Relaxed surfaces of Lu4GeSe3 (I4/mmm)

Miller indices refer to the conventional cell with roughly a = 5.7 Å, c = 11.4 Å. A slab's termination, or an adsorbate's site, needn't be the most stable one. Unless it was free, the lattice is the bulk crystal's, which may come from another functional.

A (001) slab with Lu2Se4 beyond the crystal's formula (Ge4Lu18Se16), relaxed in r2SCAN:
38
Lattice="7.9726 0 0 0 7.9726 0 0 0 26.8072" pbc="T T F"
Se 1.944 1.945 7.642
Se 6.028 1.945 7.642
Se 1.944 6.027 7.642
Se 6.028 6.027 7.642
Lu 0 0 7.944
Lu 3.986 0 7.92
Lu 0 3.986 7.931
Lu 2.019 2.021 10.542
Lu 5.953 2.021 10.542
Lu 2.019 5.951 10.542
Lu 5.953 5.951 10.542
Se 0 0 10.65
Ge 3.986 0 10.575
Ge 0 3.986 10.592
Se 3.986 3.986 10.577
Lu 3.986 0 13.306
Se 1.993 1.992 13.404
Se 5.979 1.992 13.404
Lu 0 3.986 13.352
Se 1.993 5.98 13.404
Se 5.979 5.98 13.404
Lu 0 0 13.501
Lu 3.986 3.986 13.455
Ge 0 0 16.232
Se 3.986 0 16.158
Se 0 3.986 16.23
Ge 3.986 3.986 16.215
Lu 1.967 2.021 16.265
Lu 6.005 2.021 16.265
Lu 1.967 5.951 16.265
Lu 6.005 5.951 16.265
Lu 0 0 18.887
Lu 3.986 0 18.863
Lu 3.986 3.986 18.876
Se 2.042 1.945 19.165
Se 5.931 1.945 19.165
Se 2.042 6.027 19.165
Se 5.931 6.027 19.165

A (001) slab with Lu2Se2 beyond the crystal's formula (Ge2Lu10Se8), relaxed in r2SCAN:
20
Lattice="5.6375 0 0 0 5.6375 0 0 0 26.8072" pbc="T T F"
Se 2.819 0 7.517
Se 0 2.819 7.517
Lu 2.819 2.819 7.943
Lu 0 0 7.975
Lu 2.819 0 10.478
Lu 0 2.819 10.478
Ge 2.819 2.819 10.588
Se 0 0 10.674
Lu 2.819 2.819 13.298
Se 2.819 0 13.404
Se 0 2.819 13.404
Lu 0 0 13.509
Se 2.819 2.819 16.134
Ge 0 0 16.22
Lu 2.819 0 16.33
Lu 0 2.819 16.33
Lu 2.819 2.819 18.832
Lu 0 0 18.864
Se 2.819 0 19.29
Se 0 2.819 19.29
